Relaxed structures: RbHgF3

Biaxial strain was applied to RbHgF3 in the (001) plane. Positive strain is tensile. Indices refer to the conventional cell of the ordered crystal (Pm-3m). The atoms and the rest of the lattice relaxed, so that the only stress is the imposed one.

RbHgF3 (Pm-3m), +1% biaxial strain in the (001) plane, relaxed in PBE (VASP):
{"group": "P4/mmm", "cell": {"a": 4.672, "c": 4.592}, "sites": [["F", "1c", 0.5, 0.5, 0], ["F", "2e", 0, 0.5, 0.5], ["Hg", "1d", 0.5, 0.5, 0.5], ["Rb", "1a", 0, 0, 0]]}

RbHgF3 (Pm-3m), +2% biaxial strain in the (001) plane, relaxed in PBE (VASP):
{"group": "P4/mmm", "cell": {"a": 4.718, "c": 4.56}, "sites": [["F", "1c", 0.5, 0.5, 0], ["F", "2e", 0, 0.5, 0.5], ["Hg", "1d", 0.5, 0.5, 0.5], ["Rb", "1a", 0, 0, 0]]}

RbHgF3 (Pm-3m), +3% biaxial strain in the (001) plane, relaxed in PBE (VASP):
{"group": "P4/mmm", "cell": {"a": 4.764, "c": 4.531}, "sites": [["F", "1c", 0.5, 0.5, 0], ["F", "2e", 0, 0.5, 0.5], ["Hg", "1d", 0.5, 0.5, 0.5], ["Rb", "1a", 0, 0, 0]]}

RbHgF3 (Pm-3m), +3% biaxial strain in the (001) plane, other dimensions held, relaxed in PBE (VASP):
{"group": "P4/mmm", "cell": {"a": 4.764, "c": 4.626}, "sites": [["F", "1c", 0.5, 0.5, 0], ["F", "2e", 0, 0.5, 0.5], ["Hg", "1d", 0.5, 0.5, 0.5], ["Rb", "1a", 0, 0, 0]]}
